Relaxed surfaces of Ba2Ru7O18 (P-1)

Miller indices refer to the conventional cell with roughly a = 6.8 Å, b = 7.2 Å, c = 7.5 Å, alpha = 93.3°, beta = 93.8°, gamma = 115.9°. A slab's termination, or an adsorbate's site, needn't be the most stable one. Unless it was free, the lattice is the bulk crystal's, which may come from another functional.

A (001) slab (8 Ba, 72 O and 28 Ru atoms), relaxed in r2SCAN with the first 46 atoms held:
108
Lattice="7.1601 0 0 -1.3735 12.2533 0 0 0 30.5911" pbc="T T F"
O 3.72 3.23 12.269
O -0.547 9.357 12.269
O 1.197 1.854 12.564
O 4.091 7.981 12.564
Ru 5.568 3.776 13.038
O 2.563 5.72 12.994
Ru 1.301 9.903 13.038
O 5.456 11.846 12.994
O 0.084 4.527 13.406
O 2.977 10.653 13.406
Ru 4.943 0.223 13.517
Ru 0.676 6.349 13.517
Ru 1.466 0.368 13.648
Ru 4.359 6.495 13.648
O 5.723 2.099 14
O 1.457 8.226 14
O 3.208 0.894 14.172
O 6.101 7.021 14.172
O 4.692 4.725 14.468
O 0.425 10.852 14.468
Ba 2.282 3.551 14.949
Ba 5.175 9.677 14.949
O 0.796 1.109 15.247
O 3.69 7.235 15.247
O 1.184 6.096 15.344
O 4.077 12.222 15.344
Ru 6.248 1.702 15.883
Ru 1.981 7.828 15.883
O -0.115 3.434 16.421
O 2.778 9.561 16.421
O 4.539 2.295 16.518
O 0.273 8.422 16.518
Ba 5.947 5.979 16.816
Ba 1.68 12.106 16.816
O 3.537 4.805 17.297
O -0.73 10.931 17.297
O 2.128 2.509 17.593
O 5.021 8.636 17.593
O 6.772 1.304 17.765
O 2.505 7.431 17.765
Ru 3.87 3.035 18.117
Ru -0.397 9.162 18.117
Ru 0.393 3.181 18.248
Ru 3.286 9.308 18.248
O 0.985 5.003 18.359
O 3.878 11.13 18.359
O 7.129 0.126 7.216
O 2.862 6.251 7.217
Ru 6.589 0.958 8.561
Ru 2.322 7.084 8.561
O 4.835 1.269 8.961
O 0.222 2.606 9
O 0.568 7.396 8.961
O 3.115 8.732 8.999
Ba 6.34 5.186 9.689
Ba 2.073 11.313 9.689
O 4.048 3.96 9.872
O -0.218 10.087 9.872
O 2.55 1.657 10.135
O 5.444 7.784 10.135
O 0.148 0.451 10.27
O 3.042 6.578 10.27
Ru 4.312 2.192 10.659
Ru 0.045 8.319 10.659
Ru 0.914 2.342 10.818
Ru 3.807 8.468 10.818
O 1.403 4.197 10.869
O 4.296 10.323 10.869
O 6.139 2.949 11.331
Ru 3.124 4.874 11.272
O 1.873 9.076 11.331
Ru -1.143 11.001 11.272
O 4.579 0.704 11.73
O 0.312 6.831 11.73
O 4.975 5.443 12.059
O 0.708 11.57 12.059
O 5.66 3.843 18.726
Ru 2.667 5.765 18.712
O 1.393 9.969 18.726
Ru 5.56 11.892 18.712
O 4.088 1.441 19.106
O -0.179 7.568 19.106
O 1.581 0.151 19.471
O 4.475 6.278 19.471
O 3.236 4.068 19.703
O -1.031 10.194 19.703
O 0.711 2.695 20.04
O 3.605 8.822 20.04
O 6.293 0.45 20.51
Ru 5.095 4.645 20.477
O 2.026 6.577 20.51
Ru 0.829 10.772 20.477
Ru 4.422 1.246 20.891
O -0.41 5.429 20.92
Ru 0.155 7.373 20.891
O 2.484 11.556 20.92
Ru 0.925 1.173 21.168
O 5.138 2.947 21.235
Ru 3.818 7.3 21.168
O 0.871 9.074 21.235
O 2.778 1.707 21.646
O 5.672 7.833 21.646
O 4.12 5.513 21.907
O -0.147 11.64 21.907
Ba 1.753 4.222 21.98
Ba 4.647 10.348 21.98
O 0.327 1.937 22.662
O 3.22 8.064 22.662

A (010) slab (8 Ba, 72 O and 28 Ru atoms, net moment 2 μB), relaxed in r2SCAN:
108
Lattice="9.7195 0 0 -1.0741 10.4349 0 0 0 28.7533" pbc="T T F"
O 6.545 9.485 6.805
O 5.722 6.615 7.733
Ru 6.368 8.385 8.033
O 5.733 3.952 8.544
O 7.842 7.355 8.705
O 0.476 9.279 8.698
O 3.514 2.026 8.814
Ru 6.744 5.494 8.865
Ru 2.661 0.302 9.001
O 3.11 9.743 9.113
O 6.172 1.249 9.211
O 8.284 4.6 9.21
O 0.714 6.497 9.158
O 5.56 8.8 9.646
Ru 5.003 2.7 9.705
O 1.103 3.706 9.713
Ru -0.351 7.974 9.758
Ba 8.719 1.813 10.14
Ba 3.27 6.941 10.068
Ru 0.126 5.05 10.352
Ru 4.503 10.254 10.408
O 1.699 0.881 10.478
O 6.096 6.007 10.525
O 4.105 4.125 10.715
O 8.426 9.395 10.754
O 6.418 3.204 11.121
O 1.06 8.41 11.13
O 4.62 1.359 11.244
O 8.891 6.699 11.238
O 7.006 0.456 11.649
O 1.529 5.688 11.609
O 9.242 3.89 11.795
O 3.907 9.048 11.755
Ru 5.483 4.789 11.932
Ru 0.11 10.047 11.939
Ba 2.205 3.013 12.363
Ba 6.585 8.184 12.421
O 0.153 1.111 12.606
Ru 6.056 1.825 12.612
O 4.427 6.192 12.606
Ru 0.627 7.076 12.613
O 7.022 5.159 12.923
O 1.661 10.353 12.87
O 4.957 3.36 13.25
O -0.424 8.615 13.292
O 7.626 2.422 13.566
Ru 8.543 4.303 13.565
O 2.233 7.619 13.557
Ru 3.151 9.481 13.55
O 5.327 0.597 13.813
O -0.098 5.854 13.825
O 0.178 3.198 14.335
O 4.505 8.371 14.335
Ru 9.127 1.37 14.35
O 2.924 4.747 14.424
Ru 3.702 6.577 14.397
O 7.247 10.014 14.402
O 3.205 2.092 14.928
O 7.486 7.346 14.923
O 0.872 0.325 15.187
Ru 4.287 3.645 15.184
O 5.2 5.526 15.186
Ru 8.589 8.898 15.201
O 7.864 4.59 15.506
O 2.446 9.756 15.46
O 5.806 2.792 15.828
O 0.359 8.013 15.88
Ru 2.48 0.877 16.139
O 8.397 1.742 16.144
Ru 6.772 6.122 16.129
O 2.955 6.84 16.134
Ba 5.152 10.217 16.312
Ba 0.906 4.924 16.38
Ru 7.344 3.144 16.831
Ru 1.918 8.335 16.798
O 3.591 4.062 16.969
O 7.804 9.329 16.973
O 1.57 2.259 17.132
O 5.821 7.488 17.11
O 3.923 1.263 17.502
O 8.183 6.617 17.522
O 6.41 4.752 17.639
O 0.951 9.962 17.613
O 8.723 3.816 18.029
O 3.318 8.999 17.997
O 6.716 1.945 18.233
O 1.479 7.052 18.26
Ru 7.239 8.125 18.348
Ru 2.981 2.906 18.394
Ba 4.126 6.112 18.618
Ba 9.563 1.019 18.667
O 1.977 4.235 19.038
Ru 2.337 10.379 18.993
Ru 7.796 5.232 19.054
O 6.201 9.56 19.136
O 8.762 8.642 19.476
O 2.401 1.433 19.593
O 4.489 3.367 19.597
O 6.655 6.725 19.566
Ru 0.516 7.559 19.732
Ru 6.035 2.45 19.886
O -0.432 5.966 19.889
O 4.967 0.566 20.04
O 7.094 3.979 20.201
O 1.6 9.088 20.16
Ru 5.354 9.998 20.701
O 7.053 1.322 21.044
O 5.105 9.02 22.02

A (011) slab (12 Ba, 108 O and 42 Ru atoms), relaxed in r2SCAN:
162
Lattice="11.2431 0 0 -5.1736 12.5245 0 0 0 30.8031" pbc="T T F"
O 7.778 5.882 8.045
O 5.191 12.144 8.045
O 8.425 2.877 8.213
O 5.838 9.139 8.213
Ru 9.368 1.282 8.436
Ru 6.782 7.544 8.436
O -0.316 2.051 9.011
O -2.903 8.313 9.011
O -1.021 4.747 9.092
O -3.608 11.01 9.092
Ru 8.279 4.49 9.189
Ru 5.692 10.752 9.189
O 8.254 0.547 9.659
O 5.667 6.809 9.659
O 1.575 3.647 9.861
O 6.522 4.189 9.869
O -1.012 9.909 9.861
O 3.935 10.451 9.869
Ba 2.038 0.954 10.063
Ba -0.548 7.216 10.062
Ru -0.299 3.508 10.348
Ru -2.886 9.77 10.348
O 3.963 2.869 10.583
O 1.376 9.131 10.583
O 8.246 5.817 10.747
O 5.66 12.08 10.747
O 8.978 3.367 10.81
O 6.391 9.629 10.81
Ru 2.98 4.345 10.889
Ru 0.393 10.607 10.889
Ru 6.275 5.65 11.146
O 1.914 6.078 11.089
Ru 3.688 11.912 11.146
O -0.672 12.34 11.089
Ba 6.365 1.951 11.564
O 4.492 5.346 11.571
Ba 3.778 8.213 11.564
O 1.905 11.609 11.571
O 0.026 2.26 11.718
O -2.561 8.523 11.718
O -0.463 4.963 11.767
O -3.049 11.225 11.767
Ru 8.897 4.686 12.337
Ru 6.31 10.948 12.337
O 8.945 0.825 12.416
O 6.358 7.087 12.416
O 6.992 4.43 12.522
O 4.405 10.692 12.522
O 2.199 4.033 12.589
O -0.387 10.295 12.589
O 2.686 1.182 12.692
O 0.099 7.444 12.692
Ru 1.075 5.811 12.806
Ru -1.512 12.074 12.806
Ru 10.515 1.614 13.308
Ru 7.928 7.877 13.308
O -2.365 6.227 13.412
O -4.951 12.49 13.412
O 9.373 3.319 13.624
O 6.786 9.581 13.623
O 5.234 0.345 13.672
O 4.599 2.967 13.693
O 2.647 6.608 13.672
O 2.012 9.229 13.693
Ru 2.7 2.658 13.857
Ru 0.113 8.92 13.857
O 0.789 2.446 14.424
O 0.341 5.211 14.403
O -1.798 8.709 14.424
O -2.246 11.473 14.403
O 7.098 2.009 14.551
Ba 5.222 5.481 14.574
O 4.511 8.271 14.551
Ba 2.636 11.743 14.574
O 9.684 1.23 15.003
Ru 5.304 1.689 15.02
O 7.098 7.492 15.003
Ru 2.718 7.952 15.021
O 3.339 1.614 15.427
Ru 8.602 2.839 15.402
O 2.622 4.064 15.376
O 0.753 7.877 15.427
Ru 6.016 9.101 15.402
O 0.036 10.326 15.376
Ru 0.657 3.989 15.783
O 7.52 4.448 15.8
Ru -1.929 10.251 15.783
O 4.934 10.711 15.8
Ba 0.739 0.197 16.229
Ba -1.848 6.46 16.229
O -1.136 3.67 16.252
O -3.723 9.932 16.252
O 5.62 0.467 16.4
O 5.173 3.232 16.379
O 3.034 6.73 16.4
O 2.586 9.494 16.379
Ru 3.262 3.02 16.946
Ru 0.675 9.282 16.946
O 1.363 2.711 17.11
O 0.728 5.333 17.132
O -1.224 8.973 17.11
O -1.859 11.595 17.132
O 7.832 2.359 17.18
O 5.245 8.621 17.18
O 5.74 5.713 17.391
O 3.153 11.975 17.391
Ru 6.69 4.064 17.495
Ru 4.103 10.326 17.495
Ru 2.3 6.129 17.997
Ru -0.287 12.391 17.997
O 3.276 4.496 18.111
O 0.689 10.758 18.111
O 3.762 1.646 18.214
O 1.176 7.908 18.214
O 10.213 1.248 18.281
O 7.626 7.511 18.281
O 8.26 4.853 18.388
O 5.673 11.115 18.388
Ru 8.308 0.992 18.467
Ru 5.721 7.254 18.467
O 6.424 0.715 19.036
O 3.838 6.977 19.036
O 5.936 3.418 19.085
O 3.349 9.68 19.085
O 1.469 0.332 19.232
Ba -0.403 3.727 19.239
O -1.117 6.594 19.232
Ba -2.99 9.989 19.239
Ru 10.93 0.028 19.657
O 1.461 5.863 19.714
Ru 8.343 6.29 19.657
O -1.126 12.125 19.714
Ru 2.982 1.333 19.914
Ru 0.395 7.596 19.914
O 8.227 2.311 19.993
O 5.641 8.574 19.993
O 6.372 6.123 20.056
O 3.785 12.385 20.056
O 1.999 2.81 20.22
O -0.588 9.072 20.22
Ru 6.261 2.17 20.455
Ru 3.674 8.433 20.455
Ba 3.923 4.724 20.741
Ba 1.337 10.986 20.741
O -0.56 1.489 20.935
O 4.387 2.031 20.942
O -3.147 7.752 20.935
O 1.8 8.293 20.942
O 8.951 5.131 21.144
O 6.364 11.393 21.144
Ru 8.925 1.188 21.614
Ru 6.339 7.451 21.614
O 6.983 0.931 21.711
O 4.396 7.193 21.711
O 6.278 3.627 21.792
O 3.691 9.89 21.792
Ru 7.836 4.396 22.367
Ru 5.25 10.658 22.367
O 8.78 2.801 22.59
O 6.193 9.063 22.59
O 6.84 6.059 22.758
O 4.253 12.321 22.758

A (01-1) slab (12 Ba, 108 O and 42 Ru atoms), relaxed in r2SCAN with the first 74 atoms held:
162
Lattice="9.8879 0 0 4.3078 12.848 0 0 0 31.6616" pbc="T T F"
Ru 8.394 2.499 12.229
Ru 10.548 8.923 12.229
O 3.278 1.084 12.51
O 9.054 4.283 12.489
O 5.432 7.508 12.51
O 11.208 10.707 12.489
Ru 4.968 2.055 12.85
Ru 7.122 8.479 12.85
O 6.68 2.777 12.887
O 8.834 9.201 12.887
O 2.65 6.054 13.041
O 4.804 12.478 13.041
O 5.739 0.248 13.48
Ba 1.696 3.376 13.46
O 7.893 6.672 13.48
Ba 3.85 9.8 13.46
O 9.062 2.026 14.115
Ba 5.372 5.322 14.134
O 11.216 8.45 14.115
Ba 7.525 11.746 14.134
O 4.417 2.644 14.554
O 6.571 9.068 14.554
Ru 9.833 0.219 14.745
O 10.275 5.921 14.707
Ru 11.987 6.643 14.745
O 12.429 12.345 14.707
O 1.636 1.19 15.085
O 7.901 4.415 15.105
O 3.79 7.614 15.085
O 10.055 10.839 15.105
Ru 8.561 6.198 15.366
Ru 10.715 12.623 15.366
O 2.885 5.094 15.499
O 5.039 11.518 15.499
O 6.745 1.803 15.735
O 8.899 8.227 15.735
Ru 8.424 2.769 15.83
Ru 10.578 9.193 15.83
O 4.702 0.333 16.026
O 6.855 6.757 16.026
O 10.291 3.467 16.231
O 12.445 9.891 16.231
Ru 4.913 2.274 16.368
Ru 7.067 8.698 16.368
O 9.424 1.081 16.505
O 11.578 7.505 16.505
O 5.125 4.215 16.71
O 7.279 10.639 16.71
Ru 1.403 1.779 16.906
Ru 3.557 8.203 16.906
O 3.082 2.745 17.001
O 5.236 9.169 17.001
O 9.096 5.878 17.237
O 11.25 12.302 17.237
Ru 3.419 4.773 17.37
Ru 5.573 11.197 17.37
O 1.926 0.133 17.63
O 4.08 6.557 17.63
O 8.191 3.358 17.651
O 10.345 9.782 17.651
Ru 9.881 4.329 17.991
O 1.706 5.051 18.028
Ru 12.035 10.753 17.991
O 3.86 11.475 18.028
O 5.41 1.904 18.182
O 7.564 8.328 18.182
O 10.652 2.522 18.621
Ba 6.609 5.65 18.601
O 12.806 8.946 18.621
Ba 8.763 12.074 18.601
Ba 8.131 1.172 19.275
O 4.088 4.3 19.256
Ba 10.285 7.596 19.275
O 6.242 10.724 19.256
O 7.785 3.775 7.952
O 9.939 10.199 7.952
Ba 6.672 1.242 8.753
Ba 8.826 7.666 8.753
O 6.442 6.222 8.982
O 8.596 12.646 8.982
Ba 10.253 3.061 9.279
Ba 12.407 9.485 9.279
O 9.375 0.524 9.427
O 5.376 3.654 9.404
O 11.529 6.948 9.427
O 7.529 10.078 9.404
Ru 7.118 4.462 9.498
Ru 9.272 10.886 9.498
O 3.068 2.159 9.909
O 8.853 5.342 9.946
O 5.222 8.583 9.909
O 11.007 11.766 9.946
Ru 3.748 3.908 10.301
Ru 5.902 10.332 10.301
O 7.869 2.843 10.378
O 10.023 9.267 10.378
O 4.026 5.956 10.55
O 6.18 12.38 10.55
Ru 3.544 0.473 10.66
Ru 5.698 6.897 10.66
O 1.987 4.507 10.762
O 4.14 10.931 10.762
Ru 9.887 0.038 11.106
O 5.405 1.205 11.082
Ru 12.041 6.462 11.106
O 7.559 7.629 11.082
O 6.667 5.254 11.366
O 8.821 11.678 11.366
O 10.14 1.963 11.6
O 12.294 8.387 11.6
Ru 8.526 5.928 11.782
Ru 10.679 12.352 11.782
O 8.063 0.485 11.859
O 10.217 6.909 11.859
O 4.204 3.662 12.124
O 6.358 10.086 12.124
O 9.247 5.065 19.674
O 11.401 11.489 19.674
O 3.11 1.781 19.811
Ru 4.815 2.538 19.85
O 5.264 8.205 19.811
Ru 6.969 8.962 19.85
O 6.526 3.402 20.239
O 8.68 9.826 20.239
O 0.756 0.261 20.253
O 2.91 6.685 20.253
O 5.542 0.862 20.637
Ru 1.436 2.023 20.558
O 7.696 7.286 20.637
Ru 3.589 8.447 20.558
O 1.698 4.106 20.967
O 3.851 10.53 20.967
O 9.624 2.665 21.145
Ru 3.379 5.036 21.057
O 11.778 9.089 21.145
Ru 5.533 11.46 21.057
O 5.302 5.712 21.333
O 7.456 12.136 21.333
Ru 9.682 4.555 21.385
Ru 11.836 10.979 21.385
O 4.387 3.324 21.605
O 6.541 9.748 21.605
Ru 6.226 3.94 22.102
Ru 8.38 10.364 22.102
O 7.923 4.895 22.154
O 10.077 11.319 22.154
O 2.109 1.625 22.321
O 9.947 6.295 22.256
O 4.263 8.049 22.321
O 12.1 12.719 22.256
Ru 6.068 0.568 22.388
Ru 8.222 6.992 22.388
O 6.699 2.312 22.776
O 3.26 5.609 22.798
O 8.852 8.736 22.776
O 5.413 12.033 22.798
Ru 2.847 0.121 23.051
Ru 5.001 6.545 23.051
O 4.662 0.745 23.506
O 6.816 7.169 23.506
O 5.64 4.84 23.635
O 7.794 11.264 23.635
